Relaxed structures from a DFT study of interstitial Si at the Si core of the basal 30° Shockley partial in SiC (P63mc)

They can include metastable forms and reference structures, such as a clean host or a free molecule. Learned potentials proposed many of the starting structures, and made any amorphous part.

The defect in the dipole's cell (C448Si449, charge +1, net moment 1 μB), relaxed in r2SCAN:
897
Lattice="19.1785 -20.1684 -0.681 18.2296 20.1684 0.7312 0 0 12.3107" pbc="T T T"
Si 11.864 0.264 0.043
C 19.022 -2.831 0.149
C 24.18 -2.796 0.109
Si 20.771 -2.19 0.116
Si 25.611 -1.738 0.065
C 15.385 -0.329 0.08
C 17.276 -17.955 0.2
Si 20.839 -17.332 0.202
C 20.887 -5.349 0.236
Si 19.089 -4.727 0.223
Si 15.478 -2.217 0.187
C 15.555 -15.432 0.288
C 20.888 -15.442 0.254
Si 19.115 -14.808 0.264
C 19.141 -12.913 0.292
C 24.501 -12.931 0.319
Si 15.586 -12.286 0.324
Si 20.925 -12.292 0.294
C 15.592 -10.402 0.323
C 20.93 -10.398 0.304
Si 17.368 -9.771 0.301
Si 22.711 -9.769 0.328
C 17.359 -7.878 0.281
C 22.702 -7.862 0.321
Si 15.579 -7.26 0.295
Si 20.912 -7.245 0.282
C 15.557 -5.375 0.266
Si 13.776 -4.755 0.308
Si 24.458 -4.702 0.273
C 13.733 -2.862 0.272
Si 10.247 -2.318 0.335
C 13.807 -12.9 0.361
C 10.258 -10.387 0.423
C 26.288 -10.415 0.396
Si 12.037 -9.771 0.372
C 12.033 -7.891 0.353
Si 10.254 -7.283 0.414
Si 26.275 -7.265 0.433
C 10.249 -5.412 0.419
C 26.269 -5.354 0.433
Si 28.075 -9.792 0.466
C 28.074 -7.88 0.5
Si 8.48 -4.783 0.495
C 8.486 -2.906 0.536
C 31.711 -5.369 0.622
Si 29.943 -4.733 0.582
Si 8.667 0.247 0.593
C 3.228 -2.844 0.673
C 30.074 -2.821 0.706
Si 5.004 -2.221 0.654
C 27.074 -2.291 0.771
Si 31.853 -2.196 0.751
C 5.077 -0.327 0.753
Si 3.331 0.313 0.784
C 31.915 -0.295 0.864
Si 35.438 0.324 0.852
Si 30.188 0.377 0.943
C 3.428 2.203 0.879
Si 7.051 2.785 0.942
C 8.847 2.113 0.991
C 30.216 2.261 1.036
Si 33.747 2.849 0.969
C 7.09 4.682 1
Si 5.303 5.333 0.969
Si 7.112 7.849 1.048
Si 28.483 2.975 1.132
Si 10.697 5.29 1.125
Si 32.021 5.38 1.069
C 10.692 7.204 1.131
C 28.49 4.829 1.155
Si 26.711 5.431 1.227
C 26.709 7.305 1.223
Si 12.477 7.841 1.212
Si 28.489 7.91 1.166
C 12.475 9.737 1.226
Si 24.928 10.405 1.223
C 24.932 12.284 1.221
C 24.977 2.314 1.308
C 12.496 4.681 1.259
C 23.173 4.774 1.308
Si 16.072 5.35 1.325
Si 21.394 5.388 1.332
C 16.052 7.245 1.285
C 21.381 7.275 1.303
Si 17.827 7.878 1.303
Si 23.153 7.906 1.277
C 17.822 9.766 1.295
C 23.151 9.782 1.262
Si 14.26 10.379 1.269
Si 19.601 10.402 1.293
C 14.274 12.28 1.294
C 19.612 12.294 1.303
Si 12.498 12.901 1.266
Si 17.839 12.914 1.315
Si 23.163 12.912 1.27
C 17.868 14.803 1.35
C 23.18 14.793 1.303
Si 21.418 15.433 1.342
Si 25.027 0.449 1.432
C 14.335 2.189 1.417
C 19.696 2.223 1.413
Si 12.519 2.784 1.352
Si 17.906 2.842 1.417
Si 23.2 2.898 1.355
C 17.86 4.729 1.352
Si 16.102 15.435 1.356
C 16.157 17.332 1.422
Si 17.943 17.964 1.431
C 23.318 -0.274 1.499
Si 19.785 0.33 1.519
C 18.016 19.86 1.506
C 18.044 -0.318 1.563
Si 14.442 0.299 1.594
C 19.936 -17.958 1.728
Si 18.173 -17.327 1.747
C 16.378 -2.845 1.726
C 21.674 -2.817 1.693
Si 18.127 -2.206 1.678
Si 23.415 -2.165 1.695
C 12.656 -0.352 1.69
C 18.218 -15.438 1.798
Si 16.45 -14.803 1.826
Si 21.793 -14.817 1.802
C 21.817 -12.918 1.831
Si 18.252 -12.289 1.835
C 18.259 -10.401 1.839
Si 20.036 -9.769 1.839
C 14.693 -7.88 1.843
C 20.027 -7.871 1.823
Si 18.242 -7.253 1.813
C 18.218 -5.363 1.775
C 23.574 -5.33 1.816
Si 16.431 -4.738 1.787
Si 21.764 -4.717 1.773
Si 12.82 -2.234 1.803
C 16.472 -12.911 1.854
Si 12.925 -12.272 1.91
Si 23.604 -12.302 1.855
C 12.928 -10.396 1.903
C 23.606 -10.404 1.874
Si 14.702 -9.77 1.864
Si 25.39 -9.783 1.93
Si 12.912 -7.265 1.879
Si 23.592 -7.239 1.866
C 12.891 -5.379 1.863
Si 11.111 -4.757 1.941
C 11.063 -2.832 1.949
Si 9.366 -9.77 1.97
C 9.364 -7.896 1.958
C 25.378 -7.877 1.951
Si 7.592 -7.273 2.02
C 7.601 -5.399 2.044
Si 27.258 -4.77 1.983
C 27.439 -2.875 2.035
Si 28.998 -7.269 2.057
C 29.034 -5.377 2.087
Si 5.843 -4.748 2.107
Si 7.666 -2.259 2.118
Si 32.616 -4.734 2.19
C 5.88 -2.855 2.167
Si 2.36 -2.208 2.224
C 7.827 -0.367 2.196
C 32.694 -2.834 2.283
Si 29.212 -2.186 2.263
Si 34.477 -2.202 2.298
C 2.428 -0.313 2.301
Si 0.678 0.32 2.327
Si 6.028 0.287 2.281
Si 27.637 0.517 2.321
C 34.544 -0.305 2.385
Si 32.79 0.334 2.426
C 6.127 2.174 2.449
Si 4.346 2.818 2.435
C 29.293 -0.301 2.469
C 32.855 2.223 2.506
C 4.395 4.711 2.492
Si 9.779 2.724 2.621
Si 31.104 2.874 2.574
C 9.79 4.642 2.629
C 31.13 4.757 2.615
Si 8.001 5.303 2.564
C 8.009 7.215 2.592
C 27.617 2.348 2.686
Si 29.372 5.423 2.687
C 29.377 7.298 2.697
Si 9.796 7.837 2.661
C 9.794 9.742 2.693
Si 25.856 2.939 2.812
C 25.831 4.805 2.786
Si 13.393 5.325 2.801
Si 24.053 5.409 2.832
C 13.377 7.225 2.766
C 18.72 7.258 2.848
C 24.044 7.29 2.813
Si 15.156 7.862 2.814
Si 20.492 7.891 2.842
Si 25.819 7.911 2.769
C 15.151 9.754 2.814
C 20.488 9.774 2.829
C 25.817 9.782 2.753
Si 11.583 10.371 2.757
Si 16.933 10.392 2.833
Si 22.265 10.407 2.807
C 11.595 12.273 2.789
C 16.945 12.288 2.85
C 22.273 12.294 2.811
Si 15.17 12.907 2.843
Si 20.503 12.917 2.842
C 26.049 -0.271 2.935
C 11.604 2.134 2.894
C 22.343 2.242 2.911
Si 15.231 2.825 2.944
Si 20.562 2.858 2.938
C 15.188 4.713 2.865
C 20.522 4.744 2.882
Si 18.739 5.366 2.883
C 15.203 14.8 2.881
C 20.527 14.802 2.876
Si 18.763 15.436 2.899
Si 22.42 0.352 3.027
C 17.029 2.209 2.965
C 18.81 17.33 2.96
C 15.392 -0.333 3.123
C 20.68 -0.304 3.076
Si 17.134 0.314 3.077
C 19.025 -2.832 3.234
C 24.463 -2.796 3.219
Si 20.778 -2.192 3.209
C 17.277 -17.955 3.279
Si 20.841 -17.333 3.278
C 20.89 -15.442 3.331
Si 19.116 -14.808 3.341
C 15.557 -5.376 3.341
C 20.887 -5.354 3.316
Si 19.091 -4.728 3.303
C 13.733 -2.867 3.328
Si 15.477 -2.221 3.251
Si 26.272 -2.142 3.313
Si 11.785 0.254 3.291
C 15.556 -15.431 3.366
C 13.808 -12.9 3.439
C 19.141 -12.913 3.37
C 24.5 -12.928 3.396
Si 15.587 -12.286 3.4
Si 20.925 -12.292 3.371
C 15.592 -10.402 3.398
C 20.93 -10.399 3.381
Si 12.037 -9.771 3.448
Si 17.368 -9.772 3.377
Si 22.711 -9.769 3.405
C 12.033 -7.891 3.43
C 17.359 -7.879 3.357
C 22.701 -7.863 3.399
Si 15.579 -7.261 3.372
Si 20.911 -7.247 3.361
Si 13.777 -4.757 3.38
Si 24.485 -4.703 3.351
C 10.258 -10.385 3.5
C 26.291 -10.416 3.475
Si 28.076 -9.786 3.543
Si 10.254 -7.285 3.482
Si 26.287 -7.245 3.498
C 10.248 -5.415 3.489
C 26.289 -5.336 3.479
C 28.076 -7.873 3.575
Si 8.477 -4.789 3.584
C 8.473 -2.917 3.646
Si 10.225 -2.316 3.595
C 31.703 -5.365 3.704
Si 29.935 -4.724 3.672
C 3.229 -2.843 3.745
Si 5.006 -2.22 3.724
C 30.027 -2.825 3.792
Si 31.813 -2.191 3.831
C 5.087 -0.326 3.796
Si 3.336 0.312 3.841
Si 8.592 0.262 3.842
Si 35.44 0.324 3.933
C 31.879 -0.293 3.955
Si 30.119 0.356 4.023
C 3.431 2.202 3.954
Si 7.036 2.8 4.027
Si 33.749 2.85 4.048
Si 5.3 5.339 4.048
C 8.812 2.137 4.088
C 30.21 2.242 4.112
C 7.082 4.692 4.08
Si 32.023 5.38 4.147
Si 7.113 7.849 4.126
C 10.214 -0.507 4.158
Si 28.476 2.924 4.214
C 28.486 4.8 4.233
Si 10.699 5.291 4.2
C 10.693 7.205 4.208
Si 28.489 7.913 4.243
C 12.501 4.685 4.331
Si 26.716 5.428 4.306
C 26.712 7.303 4.3
Si 12.476 7.843 4.291
C 12.473 9.743 4.306
C 23.152 9.782 4.339
Si 14.257 10.382 4.348
Si 24.928 10.406 4.3
C 24.933 12.285 4.297
Si 12.492 12.907 4.344
Si 23.164 12.912 4.345
C 24.996 2.261 4.362
Si 12.532 2.794 4.423
Si 23.217 2.875 4.425
C 17.859 4.728 4.43
C 23.181 4.76 4.384
Si 16.071 5.349 4.403
Si 21.4 5.381 4.408
C 16.052 7.244 4.363
C 21.384 7.27 4.381
Si 17.827 7.877 4.381
Si 23.154 7.905 4.354
C 17.822 9.765 4.373
Si 19.601 10.401 4.37
C 14.269 12.283 4.373
C 19.612 12.293 4.381
Si 17.839 12.914 4.394
C 17.869 14.803 4.43
C 23.181 14.794 4.376
Si 16.103 15.435 4.436
Si 21.419 15.433 4.418
Si 25.109 0.367 4.46
C 14.351 2.191 4.488
C 19.69 2.222 4.49
Si 17.902 2.84 4.494
C 16.162 17.331 4.507
Si 17.946 17.964 4.513
C 18.023 -0.317 4.641
C 23.355 -0.286 4.553
Si 19.773 0.329 4.595
C 18.017 19.86 4.588
C 21.727 -2.818 4.749
Si 23.501 -2.173 4.73
C 12.84 -0.367 4.745
Si 14.526 0.298 4.654
C 19.94 -17.959 4.805
Si 18.175 -17.327 4.825
Si 21.777 -4.718 4.843
C 16.365 -2.842 4.804
Si 18.118 -2.206 4.754
C 18.219 -15.438 4.875
Si 16.45 -14.802 4.904
Si 21.791 -14.813 4.88
C 16.471 -12.91 4.932
C 21.817 -12.915 4.909
Si 18.252 -12.289 4.913
Si 23.606 -12.3 4.933
C 18.258 -10.401 4.917
Si 14.707 -9.776 4.942
Si 20.035 -9.77 4.916
C 14.704 -7.893 4.92
C 20.024 -7.873 4.9
Si 18.239 -7.254 4.89
Si 23.596 -7.238 4.941
C 12.924 -5.418 4.94
C 18.213 -5.365 4.851
C 23.583 -5.337 4.89
Si 16.426 -4.737 4.865
C 27.215 -2.742 4.942
Si 12.864 -2.261 4.876
Si 12.926 -12.27 4.986
C 12.929 -10.394 4.98
C 23.609 -10.401 4.951
Si 9.367 -9.766 5.048
Si 25.393 -9.774 5.004
C 9.367 -7.888 5.037
C 25.386 -7.862 5.019
Si 12.929 -7.285 4.957
Si 11.151 -4.837 5.015
Si 27.2 -4.675 5.02
C 11.162 -3.009 5.017
Si 7.591 -7.275 5.099
Si 28.975 -7.238 5.134
C 7.593 -5.404 5.125
C 28.987 -5.33 5.164
Si 5.833 -4.754 5.185
C 5.847 -2.869 5.247
Si 7.604 -2.251 5.2
Si 32.607 -4.729 5.267
Si 2.369 -2.208 5.302
Si 29.051 -2.152 5.276
C 7.615 -0.358 5.297
C 32.675 -2.832 5.352
Si 34.466 -2.201 5.373
C 2.447 -0.312 5.378
Si 0.688 0.32 5.404
Si 5.931 0.303 5.372
C 29.173 -0.264 5.533
C 34.541 -0.305 5.458
Si 32.788 0.334 5.492
C 6.102 2.188 5.529
Si 4.336 2.831 5.515
C 32.854 2.223 5.582
Si 31.101 2.867 5.643
C 4.389 4.719 5.571
Si 8.003 5.304 5.641
Si 9.798 2.737 5.688
C 9.796 4.649 5.706
C 31.129 4.754 5.689
C 8.01 7.215 5.67
Si 9.796 7.84 5.739
C 27.589 2.375 5.766
Si 29.374 5.424 5.753
C 13.375 7.225 5.845
C 29.379 7.299 5.769
Si 25.819 7.915 5.844
C 9.792 9.747 5.771
C 25.817 9.786 5.83
Si 11.576 10.383 5.835
C 10.242 -0.516 5.897
Si 25.835 2.943 5.87
C 15.185 4.713 5.945
C 25.822 4.808 5.858
Si 13.39 5.323 5.881
Si 24.049 5.412 5.907
C 18.721 7.258 5.925
C 24.042 7.293 5.889
Si 15.155 7.863 5.892
Si 20.493 7.89 5.918
C 15.149 9.755 5.892
C 20.489 9.774 5.906
Si 16.931 10.393 5.911
Si 22.265 10.408 5.884
C 11.579 12.293 5.867
C 16.942 12.289 5.928
C 22.275 12.295 5.888
Si 15.166 12.91 5.921
Si 20.504 12.917 5.919
C 25.943 -0.277 6.016
C 11.635 2.153 5.954
C 17.024 2.209 6.046
C 22.347 2.238 5.98
Si 15.226 2.824 6.024
Si 20.564 2.857 6.01
C 20.523 4.742 5.958
Si 18.74 5.366 5.959
C 15.198 14.803 5.959
C 20.529 14.803 5.954
Si 18.765 15.437 5.977
C 18.818 17.331 6.038
C 20.685 -0.306 6.138
Si 22.43 0.345 6.075
Si 27.592 0.558 6.13
C 15.381 -0.329 6.233
Si 11.864 0.264 6.198
Si 17.125 0.315 6.172
C 19.031 -2.833 6.296
C 24.42 -2.798 6.319
Si 15.473 -2.218 6.339
Si 20.79 -2.195 6.26
C 17.277 -17.954 6.355
Si 20.84 -17.332 6.357
C 15.555 -15.43 6.442
C 20.889 -15.442 6.409
Si 19.116 -14.808 6.419
C 19.141 -12.913 6.447
Si 20.925 -12.292 6.449
C 17.358 -7.88 6.436
Si 15.578 -7.261 6.45
Si 20.911 -7.248 6.435
C 15.555 -5.376 6.421
C 20.888 -5.355 6.386
Si 19.093 -4.729 6.374
Si 24.469 -4.701 6.432
C 13.73 -2.863 6.426
Si 26.195 -2.128 6.353
C 13.807 -12.899 6.515
C 24.502 -12.93 6.474
Si 15.586 -12.285 6.479
C 15.592 -10.402 6.478
C 20.93 -10.4 6.459
C 26.291 -10.415 6.549
Si 12.038 -9.771 6.527
Si 17.367 -9.772 6.456
Si 22.711 -9.769 6.482
C 12.034 -7.89 6.508
C 22.7 -7.865 6.473
C 26.28 -5.303 6.544
Si 13.775 -4.755 6.462
Si 10.247 -2.318 6.49
C 10.259 -10.386 6.577
Si 28.074 -9.778 6.62
Si 10.254 -7.283 6.569
Si 26.285 -7.224 6.566
C 10.249 -5.412 6.574
C 28.07 -7.86 6.654
Si 8.48 -4.783 6.65
Si 29.906 -4.7 6.738
C 8.486 -2.906 6.691
Si 8.667 0.246 6.748
C 31.684 -5.351 6.779
C 3.23 -2.844 6.829
C 29.946 -2.8 6.82
Si 5.005 -2.221 6.81
Si 31.775 -2.191 6.882
C 5.078 -0.327 6.908
Si 3.332 0.313 6.939
C 31.886 -0.295 7.015
Si 35.437 0.325 7.006
C 3.429 2.203 7.035
Si 30.147 0.349 7.085
C 8.847 2.113 7.147
Si 7.051 2.785 7.097
Si 33.748 2.851 7.122
Si 5.304 5.334 7.124
C 30.202 2.247 7.184
C 7.09 4.682 7.156
Si 32.021 5.382 7.221
Si 7.114 7.85 7.202
Si 28.479 2.982 7.286
C 28.49 4.835 7.307
Si 10.697 5.292 7.281
C 10.692 7.206 7.286
Si 28.49 7.912 7.319
C 24.979 2.284 7.431
C 12.495 4.681 7.414
Si 26.712 5.439 7.376
C 16.053 7.246 7.44
C 26.71 7.31 7.375
Si 12.475 7.847 7.367
Si 23.152 7.907 7.431
C 12.469 9.749 7.382
C 17.822 9.766 7.45
C 23.151 9.783 7.416
Si 14.254 10.386 7.425
Si 19.601 10.402 7.447
Si 24.928 10.405 7.378
C 14.261 12.289 7.449
C 24.932 12.284 7.376
Si 12.482 12.918 7.422
Si 23.164 12.912 7.425
Si 25.029 0.398 7.524
Si 12.519 2.784 7.507
Si 23.204 2.888 7.497
C 17.859 4.73 7.506
C 23.174 4.769 7.461
Si 16.072 5.351 7.479
Si 21.395 5.385 7.486
C 21.382 7.273 7.459
Si 17.827 7.878 7.458
C 19.612 12.294 7.457
Si 17.839 12.915 7.47
C 17.868 14.804 7.506
C 23.181 14.793 7.458
Si 16.102 15.437 7.511
Si 21.42 15.433 7.498
C 23.308 -0.283 7.638
C 14.334 2.19 7.572
C 19.691 2.223 7.563
Si 17.904 2.843 7.569
C 16.163 17.332 7.576
Si 17.946 17.965 7.586
C 18.036 -0.319 7.711
Si 14.441 0.299 7.748
Si 19.776 0.329 7.661
C 18.016 19.861 7.661
C 21.688 -2.821 7.821
Si 18.121 -2.208 7.82
Si 23.44 -2.172 7.789
C 12.655 -0.352 7.845
C 19.936 -17.958 7.883
Si 18.173 -17.326 7.902
C 18.216 -5.366 7.925
Si 16.43 -4.739 7.94
Si 21.765 -4.721 7.918
C 16.373 -2.846 7.875
C 18.218 -15.437 7.953
Si 16.449 -14.802 7.981
Si 21.793 -14.817 7.957
C 16.471 -12.911 8.009
C 21.817 -12.918 7.987
Si 18.252 -12.289 7.991
Si 23.605 -12.301 8.01
C 18.258 -10.401 7.994
C 23.606 -10.404 8.028
Si 14.702 -9.77 8.02
Si 20.036 -9.77 7.993
C 14.693 -7.88 7.999
C 20.026 -7.873 7.976
Si 12.912 -7.265 8.035
Si 18.242 -7.254 7.967
Si 23.59 -7.242 8.016
C 12.891 -5.379 8.018
C 23.571 -5.34 7.968
C 27.187 -2.712 8.028
Si 12.82 -2.234 7.958
Si 12.925 -12.271 8.065
C 12.928 -10.395 8.058
Si 9.366 -9.77 8.125
Si 25.39 -9.78 8.073
C 9.364 -7.896 8.114
C 25.378 -7.874 8.079
Si 11.111 -4.757 8.096
Si 27.184 -4.665 8.099
C 11.062 -2.832 8.104
Si 7.592 -7.273 8.175
Si 28.97 -7.231 8.214
C 7.601 -5.399 8.2
C 28.978 -5.313 8.246
Si 5.843 -4.748 8.262
Si 32.604 -4.728 8.338
C 5.88 -2.855 8.323
Si 7.667 -2.259 8.274
C 32.675 -2.829 8.401
Si 2.361 -2.207 8.38
Si 34.466 -2.2 8.436
Si 29.065 -2.145 8.364
C 7.828 -0.367 8.352
Si 6.028 0.287 8.436
C 2.428 -0.313 8.456
C 34.538 -0.303 8.533
Si 0.678 0.321 8.481
Si 27.619 0.571 8.487
C 29.261 -0.277 8.642
Si 32.783 0.337 8.569
C 6.127 2.174 8.604
Si 4.346 2.819 8.591
C 4.395 4.712 8.648
C 32.851 2.226 8.656
Si 31.1 2.877 8.717
Si 8.001 5.304 8.719
C 8.009 7.216 8.747
C 27.605 2.386 8.847
Si 9.779 2.724 8.776
C 9.79 4.642 8.784
C 31.128 4.76 8.765
Si 29.371 5.426 8.84
Si 9.795 7.84 8.815
C 9.791 9.747 8.845
Si 25.839 2.964 8.937
C 25.825 4.822 8.928
C 13.377 7.226 8.919
C 29.377 7.301 8.852
Si 25.818 7.914 8.922
C 25.817 9.784 8.908
Si 11.574 10.385 8.912
C 11.575 12.297 8.946
C 11.604 2.134 9.05
C 15.187 4.713 9.019
C 20.517 4.747 9.036
Si 13.393 5.326 8.955
Si 18.736 5.368 9.037
Si 24.047 5.419 8.982
C 18.719 7.26 9.002
C 24.041 7.297 8.966
Si 15.155 7.864 8.968
Si 20.49 7.894 8.995
C 15.149 9.757 8.967
C 20.488 9.776 8.983
Si 16.931 10.394 8.987
Si 22.265 10.408 8.961
C 16.942 12.29 9.004
C 22.273 12.294 8.966
Si 15.166 12.911 8.997
Si 20.503 12.917 8.997
C 15.196 14.804 9.034
C 20.527 14.803 9.031
C 25.974 -0.163 9.075
C 17.029 2.209 9.12
C 22.333 2.25 9.055
Si 15.231 2.825 9.099
Si 20.555 2.862 9.087
Si 18.763 15.436 9.053
C 18.812 17.33 9.114
C 20.658 -0.305 9.215
Si 17.133 0.314 9.229
Si 22.39 0.358 9.15
Si 20.75 -2.194 9.327
Si 26.05 -1.995 9.318
C 15.392 -0.334 9.278
C 17.276 -17.954 9.432
Si 20.84 -17.333 9.433
C 19.007 -2.834 9.371
C 24.354 -2.784 9.368
Si 15.477 -2.222 9.405
Si 11.786 0.254 9.447
C 15.555 -15.431 9.52
C 20.889 -15.442 9.487
Si 19.116 -14.808 9.496
C 19.141 -12.913 9.525
Si 20.925 -12.292 9.526
C 20.93 -10.399 9.536
Si 17.368 -9.772 9.533
C 17.36 -7.879 9.512
Si 15.579 -7.261 9.527
Si 20.91 -7.249 9.513
C 15.558 -5.376 9.495
C 20.883 -5.356 9.464
Si 13.777 -4.757 9.535
Si 19.086 -4.729 9.452
Si 24.461 -4.704 9.504
C 13.733 -2.867 9.483
C 13.807 -12.899 9.594
C 24.499 -12.928 9.551
Si 15.586 -12.285 9.555
C 15.592 -10.402 9.553
C 26.288 -10.413 9.626
Si 12.038 -9.771 9.604
Si 22.711 -9.77 9.56
C 12.034 -7.891 9.585
C 22.701 -7.866 9.552
Si 10.254 -7.284 9.638
Si 26.272 -7.264 9.625
C 10.248 -5.415 9.645
C 26.258 -5.364 9.593
C 10.258 -10.385 9.656
Si 28.075 -9.786 9.695
C 28.07 -7.873 9.729
Si 8.477 -4.789 9.739
Si 29.923 -4.713 9.819
C 8.474 -2.917 9.802
Si 10.226 -2.316 9.751
C 31.695 -5.36 9.856
C 3.229 -2.843 9.9
C 30.024 -2.805 9.882
Si 5.006 -2.22 9.879
Si 31.821 -2.185 9.942
C 5.087 -0.326 9.952
Si 3.335 0.312 9.996
Si 8.592 0.262 9.998
C 31.884 -0.287 10.101
Si 35.439 0.325 10.082
C 3.431 2.202 10.109
Si 30.136 0.392 10.163
C 8.812 2.137 10.243
Si 7.036 2.8 10.182
Si 33.747 2.851 10.199
C 7.082 4.692 10.235
Si 5.3 5.339 10.203
C 10.215 -0.507 10.314
C 30.211 2.266 10.258
Si 32.022 5.381 10.299
Si 7.112 7.85 10.28
Si 28.472 2.938 10.373
C 28.484 4.81 10.39
Si 10.699 5.291 10.355
C 10.693 7.205 10.361
Si 12.476 7.844 10.442
Si 28.488 7.914 10.399
Si 24.999 0.516 10.536
C 24.958 2.36 10.487
C 12.501 4.685 10.485
C 23.164 4.788 10.537
Si 26.711 5.431 10.458
C 16.052 7.245 10.517
C 21.378 7.28 10.536
C 26.709 7.306 10.455
Si 17.826 7.878 10.536
Si 23.151 7.908 10.509
C 12.473 9.743 10.455
C 17.822 9.766 10.527
C 23.151 9.784 10.495
Si 14.257 10.383 10.501
Si 19.6 10.403 10.525
Si 24.929 10.406 10.455
C 14.267 12.285 10.526
C 19.612 12.294 10.535
C 24.933 12.286 10.453
Si 12.489 12.91 10.499
Si 17.838 12.915 10.547
Si 23.164 12.913 10.5
C 23.181 14.794 10.531
C 14.352 2.191 10.644
C 19.692 2.223 10.645
Si 12.533 2.794 10.578
Si 17.903 2.841 10.65
Si 23.188 2.917 10.569
C 17.858 4.729 10.585
Si 16.07 5.349 10.558
Si 21.389 5.395 10.563
C 17.867 14.804 10.582
Si 16.101 15.436 10.587
Si 21.419 15.433 10.573
C 16.157 17.333 10.649
C 23.296 -0.262 10.684
Si 19.77 0.329 10.747
Si 17.943 17.965 10.662
C 18.016 19.86 10.74
Si 23.351 -2.157 10.821
C 18.023 -0.317 10.797
Si 14.528 0.298 10.811
C 21.636 -2.82 10.88
Si 18.117 -2.206 10.906
C 12.842 -0.367 10.902
C 19.938 -17.959 10.96
Si 18.174 -17.328 10.979
C 18.218 -15.438 11.031
Si 21.79 -14.813 11.035
Si 18.24 -7.253 11.046
C 18.214 -5.363 11.006
C 23.571 -5.334 11.044
Si 16.426 -4.737 11.02
Si 21.757 -4.718 10.994
C 16.365 -2.842 10.958
Si 12.867 -2.261 11.032
Si 16.449 -14.803 11.059
C 16.471 -12.91 11.087
C 21.816 -12.915 11.065
Si 12.925 -12.27 11.143
Si 18.252 -12.289 11.068
Si 23.605 -12.301 11.089
C 12.929 -10.394 11.136
C 18.258 -10.401 11.072
C 23.607 -10.402 11.107
Si 14.707 -9.775 11.097
Si 20.036 -9.769 11.072
C 14.704 -7.892 11.076
C 20.026 -7.871 11.056
Si 12.929 -7.285 11.113
Si 23.592 -7.24 11.095
C 12.925 -5.418 11.096
Si 9.367 -9.766 11.204
Si 25.391 -9.778 11.158
C 9.367 -7.888 11.192
C 25.384 -7.864 11.171
Si 27.198 -4.932 11.18
Si 11.152 -4.837 11.17
C 11.164 -3.008 11.173
Si 27.292 -2.726 11.208
Si 7.591 -7.275 11.254
Si 29 -7.283 11.291
C 7.593 -5.404 11.28
C 29.028 -5.394 11.321
Si 5.833 -4.754 11.341
Si 32.613 -4.731 11.415
C 5.847 -2.869 11.402
Si 7.604 -2.251 11.355
C 32.68 -2.83 11.488
Si 2.366 -2.208 11.457
Si 34.471 -2.201 11.517
Si 29.36 -2.043 11.495
C 7.615 -0.358 11.453
C 2.446 -0.312 11.532
Si 5.931 0.303 11.528
C 34.547 -0.305 11.61
Si 0.686 0.319 11.558
Si 32.798 0.337 11.643
C 29.246 -0.19 11.703
C 6.102 2.188 11.685
C 32.855 2.225 11.735
Si 4.335 2.83 11.671
C 4.388 4.719 11.726
Si 9.798 2.737 11.843
Si 31.105 2.876 11.797
C 31.129 4.759 11.845
Si 8.003 5.304 11.796
C 8.009 7.215 11.824
C 27.59 2.369 11.924
C 9.796 4.649 11.86
Si 29.372 5.426 11.911
C 29.378 7.3 11.926
Si 9.796 7.837 11.893
C 9.794 9.743 11.924
Si 25.83 2.95 12.027
C 25.82 4.813 12.016
Si 13.391 5.322 12.036
C 13.376 7.223 11.998
C 24.041 7.296 12.045
Si 15.155 7.861 12.046
Si 25.818 7.914 12.001
C 15.15 9.754 12.045
C 25.818 9.786 11.986
Si 11.584 10.368 11.99
Si 22.265 10.409 12.04
C 11.598 12.269 12.023
C 22.274 12.296 12.044
C 10.242 -0.516 12.053
C 25.808 -0.006 12.068
C 11.635 2.153 12.109
C 22.348 2.253 12.139
C 15.186 4.712 12.101
C 20.52 4.747 12.115
Si 18.737 5.367 12.116
Si 24.045 5.418 12.063
C 18.719 7.26 12.08
Si 20.49 7.894 12.075
C 20.488 9.777 12.062
Si 16.932 10.392 12.065
C 16.944 12.288 12.081
Si 15.169 12.909 12.074
Si 20.503 12.918 12.075
C 15.202 14.802 12.111
C 20.528 14.804 12.109
Si 18.764 15.437 12.131
Si 22.419 0.362 12.236
C 17.027 2.209 12.203
Si 15.228 2.823 12.18
Si 20.562 2.861 12.168
C 18.813 17.331 12.191
C 20.682 -0.302 12.301
Si 17.13 0.315 12.331
Si 27.583 0.538 12.276
